Relaxed structures from a DFT study of interstitial H near the interface of Si3N4 on the polar faces of Al0.25Ga0.75N

They can include metastable forms and reference structures, such as a clean host or a free molecule. Learned potentials proposed many of the starting structures, and made any amorphous part.

A periodic cell (Al40Ga110H43N292Si100, charge -1), relaxed in HSE06:
585
Lattice="11.0371 11.4701 0 -11.9201 11.4701 0 -0.3003 -0.2072 23.7841" pbc="T T T"
H -4.185 10.32 0.02
H 7.293 10.333 0.012
N 0.037 6.633 0.529
N -1.72 12.671 0.47
N 9.758 12.674 0.469
N -0.399 18.104 0.527
N -2.306 4.412 0.675
N -2.744 15.88 0.671
N 0.749 3.523 0.831
N 2.122 8.904 0.836
N -0.915 9.684 0.827
N -7.173 11.078 0.77
N 4.305 11.079 0.765
N -4.928 13.45 0.786
N 6.55 13.454 0.794
N -8.088 14.186 0.826
N 3.391 14.186 0.83
N 0.312 14.993 0.832
N -5.83 16.498 0.755
N 5.648 16.5 0.763
N 1.683 20.373 0.846
N -1.354 21.155 0.82
N 3.097 5.808 0.949
N -3.174 7.376 0.918
N -6.234 8.045 0.915
N 5.243 8.044 0.899
N -3.612 18.846 0.907
N -4.007 10.423 1.007
N 7.472 10.427 0.999
N -10.282 11.888 0.953
N 1.196 11.887 0.953
N 2.659 17.279 0.958
Ga -3.178 13.968 1.24
Ga 8.301 13.97 1.243
Ga -1.338 7.861 1.335
Al -2.226 10.971 1.321
Al 9.254 10.972 1.314
Ga -1.778 19.332 1.328
Al 0.407 1.68 1.355
Ga -0.527 4.874 1.392
Ga -3.645 5.576 1.442
Al 4.761 6.27 1.442
Ga 1.787 7.055 1.367
Al 0.84 10.191 1.424
Ga -5.38 11.749 1.425
Ga 6.096 11.748 1.42
Ga -8.557 12.367 1.438
Ga 2.922 12.364 1.437
Al -0.034 13.15 1.355
Ga -6.231 14.661 1.391
Ga 5.246 14.663 1.397
Ga -0.965 16.345 1.388
Ga -4.085 17.047 1.431
Ga 1.347 18.523 1.376
Al 0.398 21.663 1.425
Ga 2.58 4.095 1.451
Ga -4.491 8.635 1.547
Ga 6.988 8.634 1.529
Ga -7.578 9.333 1.498
Ga 3.9 9.331 1.488
Ga 2.139 15.567 1.457
Al 4.321 17.741 1.455
N -2.687 2.518 3.249
N -2.249 10.938 3.235
N 9.232 10.94 3.227
N -3.128 13.982 3.242
N 0.359 1.757 3.269
N -0.516 4.848 3.303
N -1.378 7.843 3.292
N 0.864 10.077 3.33
N -0.081 13.227 3.27
N -6.258 14.792 3.343
N -0.949 16.32 3.297
N -4.09 17.017 3.349
N -1.813 19.314 3.282
N 0.421 21.549 3.33
N 2.574 4.051 3.392
N -3.653 5.55 3.364
N -6.653 6.332 3.374
N 4.823 6.33 3.356
N 1.728 7.118 3.357
N 6.95 8.617 3.433
N -7.58 9.325 3.421
N 3.897 9.323 3.408
N -5.392 11.68 3.371
N 6.082 11.679 3.363
N -8.425 12.429 3.382
N 3.054 12.424 3.382
N 5.22 14.794 3.354
N 2.137 15.526 3.402
N 1.292 18.585 3.37
N -4.531 8.617 3.453
Ga -2.276 4.288 3.95
Al 3.034 5.829 3.904
Ga -0.929 9.648 3.934
Ga -10.232 11.92 3.92
Ga 1.248 11.917 3.921
Ga -1.821 12.714 3.941
Ga 9.658 12.713 3.94
Ga -4.923 13.491 3.935
Ga 6.556 13.484 3.928
Ga -2.711 15.754 3.935
Al 2.599 17.301 3.923
Ga -1.373 21.117 3.934
Ga 0.804 3.522 3.963
Ga -0.033 6.609 3.99
Ga -3.148 7.345 3.979
Al -6.263 8.082 4.017
Al 5.217 8.079 4
Al 2.144 8.854 3.999
Ga -4.025 10.44 3.973
Ga 7.455 10.439 3.957
Ga -7.133 11.148 4.038
Ga 4.346 11.137 4.039
Ga -8.012 14.231 3.992
Ga 3.463 14.224 3.99
Ga 0.363 14.992 3.963
Al -5.831 16.528 3.96
Al 5.646 16.528 3.975
Ga -0.477 18.081 3.994
Ga -3.588 18.815 3.964
Al 1.697 20.326 4
N 2.974 5.838 5.814
N -5.811 16.517 5.832
N 2.557 17.313 5.848
N -1.38 1.23 5.889
N 0.771 3.544 5.914
N -2.229 4.302 5.898
N -0.038 6.559 5.937
N -3.146 7.363 5.914
N -6.287 8.132 5.894
N 5.197 8.126 5.867
N 2.173 8.849 5.899
N -9.313 8.853 5.899
N -0.939 9.65 5.883
N -4.055 10.46 5.923
N 7.428 10.469 5.897
N -10.222 11.933 5.892
N 1.258 11.927 5.891
N -1.818 12.694 5.891
N -4.933 13.439 5.903
N 6.547 13.431 5.897
N -8.017 14.229 5.931
N 3.457 14.216 5.93
N 0.341 15.011 5.915
N -2.649 15.756 5.87
N 5.665 16.515 5.859
N -0.474 18.029 5.94
N -3.582 18.831 5.887
N -1.384 21.118 5.882
N -7.108 11.133 5.986
N 4.372 11.12 5.987
Ga -2.716 2.498 6.512
Ga 2.568 4.054 6.519
Al -0.497 4.802 6.522
Ga -3.606 5.56 6.498
Ga -6.706 6.323 6.517
Ga 4.753 6.314 6.481
Al 1.719 7.091 6.488
Ga -1.366 7.874 6.535
Ga -4.504 8.65 6.507
Ga 6.979 8.651 6.482
Al 3.915 9.344 6.548
Al -7.585 9.369 6.526
Ga -2.263 10.917 6.545
Ga 9.21 10.916 6.54
Al -5.371 11.695 6.537
Al 6.109 11.682 6.53
Ga -3.154 13.97 6.511
Ga 5.228 14.729 6.534
Ga 2.131 15.519 6.522
Al -0.933 16.269 6.519
Ga -4.033 17.018 6.464
Al 1.276 18.564 6.493
Ga 0.385 1.738 6.556
Ga -10.649 10.147 6.55
Ga 0.842 10.14 6.552
Ga -8.463 12.445 6.567
Ga 3.019 12.426 6.568
Ga -0.052 13.205 6.557
Ga -6.244 14.758 6.563
Ga -1.822 19.339 6.551
N -0.494 4.79 8.418
N -3.654 5.556 8.434
N 4.719 6.282 8.391
N 1.7 7.097 8.376
N 6.97 8.689 8.394
N -7.556 9.333 8.415
N 3.962 9.289 8.434
N -5.382 11.699 8.438
N 6.096 11.699 8.432
N -0.906 16.252 8.415
N -4.022 16.969 8.362
N 1.283 18.565 8.382
N 0.416 1.699 8.525
N -2.721 2.505 8.453
N 2.592 3.994 8.478
N -6.653 6.319 8.475
N -1.382 7.911 8.475
N -4.536 8.632 8.45
N -10.633 10.192 8.521
N 0.857 10.183 8.523
N -2.262 10.908 8.495
N 9.221 10.925 8.49
N -8.491 12.481 8.527
N 2.991 12.461 8.527
N -0.017 13.165 8.527
N -3.152 13.954 8.452
N -6.275 14.808 8.513
N 5.191 14.758 8.49
N 2.179 15.474 8.481
N -1.836 19.372 8.486
Ga -2.282 4.311 9.028
Ga -0.047 6.604 9.026
Ga -3.17 7.363 9.017
Al -6.258 8.093 9.029
Ga -2.702 15.765 9.014
Ga -0.496 18.077 9.025
Ga -3.699 18.792 9.043
Ga -1.388 1.236 9.106
Ga 0.839 3.511 9.129
Al -5.374 5.035 9.05
Ga 2.995 5.807 9.073
Al 5.327 7.969 9.081
Ga 2.186 8.845 9.108
Ga -9.328 8.857 9.107
Ga -4.053 10.418 9.084
Ga 7.432 10.418 9.07
Ga -7.165 11.142 9.063
Ga 4.322 11.1 9.063
Ga -1.828 12.7 9.108
Ga -4.946 13.503 9.091
Ga 6.538 13.47 9.091
Al 3.461 14.22 9.101
Al -8.005 14.251 9.102
Ga 0.41 14.983 9.129
Al -5.78 16.659 9.096
Ga 2.576 17.285 9.089
Ga -0.911 9.689 9.188
Al -10.2 11.927 9.164
Al 1.284 11.917 9.166
Ga -1.371 21.148 9.183
H -5.405 18.257 9.707
N -5.351 5.001 10.945
N -3.138 7.379 10.926
N -6.267 8.084 10.918
N -2.725 15.785 10.946
N -2.285 4.312 10.954
N 2.962 5.841 11.032
N -0.022 6.641 10.952
N 5.174 8.119 10.979
N -4.049 10.408 11.049
N 7.429 10.409 11.042
N -7.212 11.045 11.005
N 4.258 11.06 11.008
N -8.025 14.227 11.005
N 3.461 14.239 11.001
N -5.805 16.427 11.008
N 2.526 17.312 11.037
N -0.45 18.111 10.951
N -3.537 18.867 10.961
N -1.411 1.296 11.051
N 0.816 3.496 11.128
N -9.3 8.806 11.078
N 2.167 8.81 11.084
N -10.233 11.923 11.088
N 1.244 11.923 11.092
N -1.851 12.766 11.053
N -4.88 13.44 11.066
N 6.596 13.451 11.063
N 0.38 14.968 11.127
N -0.926 9.753 11.209
N -1.355 21.23 11.21
Ga -0.51 4.864 11.524
Ga -0.957 16.338 11.52
Al 0.353 1.708 11.644
Al -2.693 2.577 11.576
Ga -3.618 5.618 11.581
Ga -6.696 6.271 11.556
Ga 4.789 6.276 11.566
Ga -1.382 7.899 11.603
Ga -4.496 8.595 11.564
Ga 6.977 8.584 11.566
Al -7.553 9.265 11.598
Al 3.906 9.286 11.623
Ga -5.454 11.637 11.591
Ga 6.023 11.631 11.587
Al -0.088 13.181 11.644
Al -3.137 14.053 11.573
Ga -6.257 14.681 11.639
Ga 5.228 14.698 11.625
Ga -4.071 17.1 11.579
Ga -1.807 19.376 11.614
Al 1.671 7.071 11.674
Ga -2.349 11.028 11.748
Ga 9.13 11.022 11.739
Ga -8.447 12.437 11.701
Ga 3.034 12.442 11.7
Al 1.229 18.541 11.675
Ga 2.607 4.061 11.775
Ga 2.161 15.529 11.778
Ga -10.537 10.12 11.858
Ga 0.935 10.117 11.86
H 0.236 1.51 13.224
H -0.202 12.984 13.225
H -8.21 12.581 13.287
H 3.274 12.603 13.288
N -2.538 2.943 13.385
N -5.825 11.492 13.428
N 5.653 11.494 13.424
N -2.978 14.417 13.383
N -0.685 5.197 13.454
N -3.404 5.765 13.497
N -6.47 6.102 13.456
N 4.994 6.109 13.473
N -1.495 7.81 13.497
N -4.504 8.274 13.453
N 6.975 8.283 13.466
N -1.124 16.67 13.453
N -3.841 17.243 13.502
N -1.924 19.291 13.511
N 1.386 7.154 13.552
N -7.425 8.686 13.555
N 4.043 8.697 13.583
N 0.95 18.624 13.551
N 2.946 4.275 13.66
N 5.129 14.609 13.733
N 2.507 15.748 13.659
N -9.907 9.832 13.817
N 1.563 9.83 13.82
N -2.901 11.476 13.808
N 8.574 11.476 13.809
N -6.358 14.596 13.754
H -0.02 4.533 13.875
Si -2.328 4.563 13.928
H -7.217 9.62 13.943
H 6.099 14.862 13.946
Si -2.769 16.038 13.927
H -0.459 16.005 13.87
Si -3.089 7.407 14.006
Si -5.995 7.612 14.041
Si 5.48 7.619 14.046
H 4.245 9.626 13.981
H -5.386 14.854 13.956
Si -3.526 18.883 14.007
Si -0.22 6.838 14.113
Si -0.658 18.309 14.117
Si -7.375 16.122 14.219
Si 4.107 16.121 14.214
H 0.447 2.65 14.304
Si 2.374 8.345 14.321
H 0.008 14.122 14.304
Si 1.938 19.818 14.313
H -2.162 10.984 14.359
H 9.313 10.981 14.355
Si 5.165 12.822 14.449
Si -4.523 11.195 14.49
Si 6.952 11.191 14.487
Si -6.311 12.823 14.457
Si -3.08 13.198 14.565
Si 8.397 13.193 14.566
N 0.552 3.388 15.011
N 0.114 14.859 15.011
Si 2.171 3.905 15.124
Si -10.582 10.604 15.111
Si 0.894 10.605 15.114
Si 1.732 15.377 15.124
N -4.656 12.858 15.155
N 6.817 12.86 15.151
N -10.395 12.276 15.382
N 1.084 12.277 15.383
N -0.808 10.656 15.535
N -1.247 22.123 15.534
N -2.277 4.317 15.596
N -2.715 15.788 15.596
N -3.021 7.854 15.715
N -8.559 14.215 15.715
N 2.926 14.216 15.709
N -3.46 19.326 15.719
N -1.381 1.838 15.768
N -5.795 7.656 15.754
N 5.682 7.657 15.761
N -4.894 10.181 15.79
N 6.583 10.183 15.791
N -7.262 11.946 15.774
N 4.216 11.947 15.771
N -1.82 13.311 15.767
N -0.393 6.789 15.867
N 4.257 16.308 15.948
N -0.829 18.257 15.871
Si -0.864 3.459 16.024
N -8.674 8.049 16.007
N 2.795 8.046 16.018
Si -1.303 14.932 16.023
N -7.226 16.307 15.954
Si -0.098 0.81 16.135
Si -0.539 12.283 16.136
Si -8.898 12.653 16.145
Si 2.582 12.654 16.143
H -2.437 5.109 16.202
H -2.877 16.58 16.2
N 1.939 5.253 16.256
Si -4.45 8.591 16.289
Si 7.029 8.591 16.288
N 1.501 16.724 16.255
Si -1.678 7.584 16.748
Si -7.11 7.934 16.746
Si 4.365 7.934 16.75
Si -2.117 19.053 16.748
N -10.197 10.025 16.751
N 1.278 10.027 16.754
Si -6.213 10.87 16.776
Si 5.265 10.87 16.776
Si -7.394 14.818 16.844
Si 4.089 14.818 16.841
H -5.514 13.529 16.925
H 5.966 13.526 16.923
Si 0.485 5.752 17.005
Si 0.046 17.221 17.007
Si 3.432 5.398 17.058
Si 2.995 16.868 17.055
Si -0.371 10.204 17.152
Si -0.81 21.672 17.151
Si -8.972 9.164 17.445
Si 2.503 9.164 17.447
N -7.239 9.579 17.379
N 4.235 9.582 17.379
N -0.417 4.216 17.467
N -0.855 15.685 17.468
N -6.238 13.833 17.581
N 5.244 13.834 17.579
H -4.672 6.055 17.697
H -5.111 17.526 17.695
N -1.185 8.918 17.789
N -9.333 12.828 17.791
N 2.148 12.832 17.789
N -1.621 20.386 17.79
N -0.148 0.317 17.861
N -2.081 6.435 17.944
N -0.59 11.789 17.862
N -2.519 17.904 17.945
N 4.046 6.706 17.955
N -4.402 8.772 18.006
N 7.077 8.774 18.006
N -5.081 11.595 18.033
N 6.399 11.597 18.033
N 3.608 18.177 17.952
N 3.49 4.011 18.065
N 3.053 15.481 18.062
H -9.894 12.094 18.192
H 1.586 12.097 18.19
N 0.599 6.749 18.44
N 0.161 18.217 18.441
H -3.176 13.616 18.521
H 8.303 13.616 18.519
Si -3.991 17.468 18.649
Si -3.551 5.997 18.651
Si -4.116 10.365 18.73
Si 7.364 10.365 18.729
Si -9.25 14.204 18.797
Si 2.231 14.206 18.796
Si -1.42 3.894 18.905
Si -1.861 15.365 18.904
N -1.832 2.213 18.979
Si -6.021 12.755 19.008
Si 5.46 12.756 19.008
N -2.273 13.683 18.98
N -3.126 4.434 19.2
Si -0.914 6.517 19.228
N -9.372 8.848 19.184
N 2.105 8.847 19.186
N -3.567 15.904 19.197
Si -1.353 17.987 19.228
Si -1.117 0.688 19.275
Si -1.559 12.159 19.276
N -2.506 10.676 19.354
N 8.973 10.676 19.353
Si -1.375 9.301 19.488
Si -1.815 20.771 19.487
Si -4.981 8.129 19.568
Si 6.498 8.129 19.566
Si 4.269 6.283 19.671
Si 3.828 17.753 19.67
N 1.298 3.034 19.825
Si 1.599 7.268 19.786
N -6.943 11.409 19.81
N 4.536 11.412 19.81
N 0.858 14.505 19.824
Si 1.159 18.738 19.786
N -0.55 4.982 19.932
N -0.991 16.451 19.932
N -8.109 13.767 19.979
N 3.37 13.77 19.98
N -6.5 16.38 20.026
N 4.979 16.381 20.028
N 2.559 5.865 20.128
N -3.985 6.865 20.1
N -6.587 7.93 20.12
N 4.892 7.93 20.12
N 2.119 17.335 20.126
N -4.425 18.336 20.099
N -1.586 7.778 20.17
N -4.842 9.757 20.17
N 6.636 9.758 20.168
N -5.526 13.959 20.222
N 5.952 13.96 20.224
N -2.025 19.248 20.17
Si -4.377 4.06 20.294
Si -4.818 15.529 20.291
N -0.029 9.893 20.438
Si -9.762 10.066 20.423
Si 1.716 10.066 20.422
N -9.784 11.792 20.36
N 1.695 11.792 20.358
N -0.47 21.363 20.439
Si 1.122 4.662 20.467
Si 0.682 16.132 20.466
Si 4.782 9.746 20.649
Si -7.029 14.841 20.609
Si 4.45 14.842 20.612
Si -6.698 9.745 20.651
Si -8.151 12.205 20.653
Si 3.328 12.207 20.652
Si 1.126 1.603 20.905
Si 0.685 13.073 20.904
N -0.492 0.938 20.997
H -0.386 10.706 20.952
N -0.932 12.407 20.997
H -0.827 22.176 20.953
Si -2.791 7.376 21.319
H 0.146 8.224 21.348
Si -3.23 18.846 21.317
H -0.293 19.693 21.347
N 0.691 7.364 21.398
N 0.253 18.835 21.398
N -8.34 9.892 21.518
N 3.139 9.893 21.516
Si -4.219 10.093 21.767
Si 7.26 10.094 21.765
N -4.135 4.326 22.033
N -3.547 11.747 22.021
N 7.931 11.748 22.018
N -4.573 15.795 22.029
N 0.768 4.83 22.18
N -1.938 6.031 22.21
N -3.283 8.743 22.175
N 8.197 8.744 22.171
N 0.33 16.3 22.18
N -2.377 17.5 22.209
N -5.95 10.152 22.253
N 5.529 10.153 22.251
H -4.35 12.293 22.348
H 7.126 12.295 22.339
N -7.855 12.412 22.33
N 3.625 12.414 22.329
N -7.415 15.115 22.264
N 4.064 15.117 22.268
Si -1.669 1.256 22.377
N 1.665 2.299 22.392
N -1.374 3.036 22.379
H -6.018 6.141 22.392
H 5.463 6.139 22.385
Si -2.109 12.724 22.378
N 1.225 13.769 22.392
N -1.812 14.504 22.379
Si -0.172 6.24 22.492
Si -0.61 17.71 22.491
Si -2.524 4.406 22.687
Si -2.963 15.875 22.684
Si -7.428 10.831 22.805
Si 4.051 10.832 22.802
Si -6.159 16.22 22.787
Si 5.319 16.222 22.793
Si 0.365 3.35 22.894
Si -8.501 13.884 22.892
Si 2.978 13.884 22.894
Si -0.074 14.82 22.894
H 1.888 8.688 23.601
H -1.261 9.46 23.589
H 1.451 20.154 23.611
H -1.697 20.932 23.582
H -3.528 7.333 23.694
H -6.504 7.889 23.681
H 4.97 7.89 23.664
H -3.963 18.803 23.682
